Relaxed point defects in Hf2CN (R-3m)

Each is one defect in a periodic cell, named by the atoms that it adds and removes. Nearby atoms may have rearranged, and its site needn't be the most stable one. Unless it was free, the lattice is the bulk crystal's, which may come from another functional.

One N vacancy (C15Hf30N14), relaxed in r2SCAN:
59
Lattice="-4.8632 -8.4234 0 4.8632 -6.5515 -5.2973 8.1054 0.9359 5.2973" pbc="T T T"
Hf 1.625 -14.04 -4.014
Hf 3.234 -11.227 -3.992
Hf 4.856 -8.416 -3.993
N 3.239 -13.099 -2.654
N 4.857 -10.296 -2.651
N -1.614 -10.297 -2.647
N 1.627 -10.294 -2.646
N 0.009 -7.491 -2.649
N 3.246 -7.492 -2.643
N 6.484 -7.485 -2.649
N 4.863 -4.682 -2.649
Hf 1.629 -12.174 -1.304
Hf 4.86 -12.174 -1.304
Hf -3.241 -9.421 -1.28
Hf -0.003 -9.362 -1.293
Hf 3.25 -9.363 -1.305
Hf 6.482 -9.354 -1.31
Hf 4.859 -6.55 -1.284
Hf -1.569 -6.52 -1.278
Hf 1.63 -6.549 -1.314
Hf 8.102 -6.545 -1.305
Hf -0.009 -3.737 -1.313
Hf 3.244 -3.75 -1.309
C 3.243 -11.233 0
C 6.49 -11.234 -0.003
C -1.623 -8.423 -0.005
C 1.626 -8.421 0.002
C 4.861 -8.424 0.005
C 8.1 -8.42 0.003
C 11.347 -8.421 0
C -0.005 -5.618 -0.002
C 3.244 -5.616 0.005
C 6.487 -5.615 0.004
C 9.726 -5.616 0
C 1.619 -2.801 -0.001
C 4.865 -2.814 0.001
Hf 4.87 -10.294 1.3
Hf 8.108 -10.301 1.31
Hf -0.009 -7.49 1.314
Hf 3.19 -7.519 1.278
Hf 6.535 -7.511 1.282
Hf 9.73 -7.481 1.304
Hf 1.624 -4.677 1.293
Hf 8.095 -4.687 1.305
Hf 11.351 -4.686 1.305
Hf 4.862 -4.618 1.28
Hf 3.24 -1.866 1.309
Hf 6.493 -1.878 1.313
N 3.243 -9.362 2.648
N 1.613 -6.548 2.649
N 3.236 -3.742 2.647
N 6.483 -3.741 2.649
N 9.728 -3.746 2.645
N 4.861 -0.934 2.652
Hf 3.191 -5.592 4.015
Hf 4.856 -2.809 3.997
Hf 6.495 0.007 3.992
C 3.239 -7.488 5.294
C 4.865 -4.679 5.293
